Relaxed surfaces of Cs2Cd3Te4 (Ibam)

Miller indices refer to the conventional cell with roughly a = 6.7 Å, b = 12.9 Å, c = 15.5 Å. A slab's termination, or an adsorbate's site, needn't be the most stable one. Unless it was free, the lattice is the bulk crystal's, which may come from another functional.

A (001) slab (12 Cd, 8 Cs and 16 Te atoms), relaxed in r2SCAN+rVV10:
36
Lattice="6.7156 0 0 0 13.1246 0 0 0 31.8737" pbc="T T F"
Cs 1.474 1.494 8.737
Cs 1.884 8.056 8.737
Te 4.847 1.726 10.348
Te 5.226 8.288 10.348
Te 1.443 4.806 10.365
Te 1.915 11.368 10.365
Cd 3.357 3.611 12.014
Cd 0.001 10.174 12.014
Cd 6.644 3.007 12.107
Cd 6.65 6.538 12.056
Cd 3.429 9.57 12.107
Cd 3.424 13.1 12.056
Te 1.834 1.698 13.705
Te 1.524 8.26 13.705
Te 5.146 4.866 13.789
Te 4.927 11.429 13.789
Cs 1.784 4.953 15.914
Cs 1.573 11.515 15.914
Cs 5.142 1.61 15.96
Cs 4.931 8.172 15.96
Te 1.788 1.696 18.084
Te 1.57 8.258 18.084
Te 5.192 4.865 18.169
Te 4.881 11.427 18.169
Cd 3.292 0.024 19.818
Cd 3.287 3.555 19.766
Cd 0.066 6.587 19.818
Cd 0.071 10.117 19.766
Cd 6.715 2.951 19.86
Cd 3.359 9.513 19.86
Te 4.8 1.757 21.509
Te 1.49 4.836 21.526
Te 5.273 8.319 21.509
Te 1.868 11.399 21.526
Cs 4.832 5.068 23.136
Cs 5.242 11.63 23.136

A (001) slab (12 Cd, 8 Cs and 16 Te atoms), relaxed in r2SCAN+rVV10 with the first 14 atoms held:
36
Lattice="6.7156 0 0 0 13.1246 0 0 0 29.6965" pbc="T T F"
Cd 3.358 0 12.063
Cd 0 2.994 12.063
Cd 3.358 3.568 12.063
Cd 0 6.562 12.063
Cd 3.358 9.556 12.063
Cd 0 10.13 12.063
Te 1.835 1.707 13.76
Te 5.193 4.855 13.76
Te 1.522 8.269 13.76
Te 4.88 11.417 13.76
Cs 5.165 1.603 15.937
Cs 1.807 4.96 15.937
Cs 4.908 8.165 15.937
Cs 1.55 11.522 15.937
Cs 1.572 1.595 8.551
Cs 4.93 4.968 8.551
Cs 1.786 8.157 8.551
Cs 5.143 11.53 8.551
Te 4.909 1.692 10.259
Te 1.551 4.871 10.259
Te 5.164 8.254 10.259
Te 1.807 11.433 10.259
Te 1.827 1.708 17.764
Te 5.184 4.855 17.764
Te 1.531 8.27 17.764
Te 4.889 11.417 17.764
Cd 3.358 0 19.519
Cd 0 6.562 19.519
Cd 0.097 2.938 19.652
Cd 3.455 3.624 19.652
Cd 3.261 9.5 19.652
Cd 6.619 10.187 19.652
Te 4.865 1.691 21.162
Te 1.507 4.871 21.162
Te 5.208 8.253 21.162
Te 1.851 11.433 21.162

A (123) slab (18 Cd, 12 Cs and 24 Te atoms), relaxed in r2SCAN+rVV10:
54
Lattice="10.6935 0 0 -3.8367 18.3829 0 0 0 25.3673" pbc="T T F"
Cd 0.381 14.75 8.615
Te 3.163 15.207 8.591
Te 6.232 1.402 8.833
Cd 3.507 1.16 8.857
Cd 2.483 5.29 8.948
Te 5.087 6.283 8.923
Te 4.382 10.832 9.033
Te 1.388 2.797 9.188
Cs 8.598 4.562 9.26
Te 0.662 7.367 9.316
Te -0.298 12.231 9.348
Cs 7.838 9.192 9.403
Cs 5.811 18.173 9.354
Cs 6.796 13.811 9.492
Te -1.138 16.899 9.477
Cd 3.204 8.409 9.786
Cd 2.465 12.7 9.946
Cd 1.904 17.179 10.116
Cd 6.297 1.836 11.63
Cd 5.399 6.29 11.738
Cd 4.666 10.708 11.904
Te 9.093 2.237 12.378
Te 8.139 6.754 12.482
Cs 1.065 5.223 12.633
Cs 0.109 9.873 12.553
Te 7.252 11.601 12.573
Te 6.387 16.153 12.568
Cs 2.091 0.785 12.734
Te 3.626 8.238 12.799
Te 2.76 12.79 12.795
Cs -0.79 14.518 12.815
Te 1.874 17.637 12.885
Te 4.757 3.771 12.989
Cd 5.347 13.683 13.464
Cd 4.614 18.101 13.629
Cd 7.553 4.172 13.737
Cd 8.109 7.212 15.252
Cd 7.547 11.691 15.422
Cd 6.809 15.982 15.581
Te 0.457 7.492 15.89
Cs 3.217 10.58 15.876
Cs 4.202 6.218 16.014
Te -0.382 12.16 16.019
Cs 2.175 15.199 15.965
Cs 5.252 1.446 16.107
Te -1.343 17.024 16.052
Te 1.768 3.211 16.179
Te 5.631 13.559 16.334
Cd 0.673 0.718 16.419
Te 4.926 18.108 16.444
Te 7.618 4.607 16.535
Cd -0.351 4.848 16.51
Te 6.85 9.184 16.776
Cd -1.062 9.641 16.752

A (010) slab (12 Cd, 8 Cs and 16 Te atoms), relaxed in r2SCAN+rVV10:
36
Lattice="6.7156 0 0 0 15.4937 0 0 0 28.9307" pbc="T T F"
Cs 1.68 0 9.376
Cs 5.035 7.747 9.376
Te 5.039 2.072 9.624
Te 1.677 5.675 9.624
Te 1.677 9.819 9.624
Te 5.039 13.422 9.624
Cd 0 3.873 10.843
Cd 3.358 3.873 10.83
Cd 0 11.62 10.843
Cd 3.358 11.62 10.83
Cs 5.046 0 12.825
Te 1.681 2.22 12.823
Te 5.035 5.527 12.823
Cs 1.669 7.747 12.825
Te 5.035 9.967 12.823
Te 1.681 13.274 12.823
Cd 0 3.873 14.464
Cd 3.358 3.873 14.467
Cd 0 11.62 14.464
Cd 3.358 11.62 14.467
Cs 1.689 0 16.106
Te 5.038 2.22 16.107
Te 1.677 5.527 16.107
Cs 5.027 7.747 16.106
Te 1.677 9.967 16.107
Te 5.038 13.274 16.107
Cd 0 3.873 18.101
Cd 3.358 3.873 18.088
Cd 0 11.62 18.101
Cd 3.358 11.62 18.088
Te 1.681 2.072 19.306
Te 5.034 5.675 19.306
Te 5.034 9.819 19.306
Te 1.681 13.422 19.306
Cs 5.038 0 19.555
Cs 1.678 7.747 19.555

A (011) slab (12 Cd, 8 Cs and 16 Te atoms), relaxed in r2SCAN+rVV10:
36
Lattice="6.7156 0 0 3.3578 10.1527 0 0 0 36.1997" pbc="T T F"
Te 8.375 8.53 8.114
Cs 8.239 4.949 9.279
Cd 6.343 9.053 9.792
Cd 3.114 9.106 10.361
Te 1.573 1.115 10.565
Te 4.894 6.55 10.72
Cs 4.941 2.679 11.919
Cd 6.685 6.867 12.903
Te 8.476 9.049 12.935
Te 1.573 4.45 13.176
Cd 3.353 6.652 13.236
Cs 1.787 0.609 14.356
Te 5.154 6.988 15.387
Cd 6.729 4.613 15.571
Te 5.201 2.218 15.805
Cs 8.501 8.607 16.855
Cd 3.357 2.686 17.877
Te 8.238 4.815 17.971
Te 1.835 0.193 18.229
Cd 6.716 2.322 18.323
Cs 4.93 6.554 19.345
Te 4.872 2.79 20.395
Cd 3.344 0.396 20.629
Te 8.277 8.173 20.813
Cs 1.571 4.399 21.843
Te 1.785 0.559 23.024
Cd 3.363 8.509 22.964
Te 4.955 6.112 23.265
Cd 6.746 8.294 23.297
Cs 5.132 2.329 24.28
Te 8.537 8.611 25.48
Te 1.785 3.894 25.634
Cd 3.602 6.055 25.839
Cd 7.088 6.108 26.408
Cs 1.834 0.06 26.921
Te 5.056 6.632 28.086
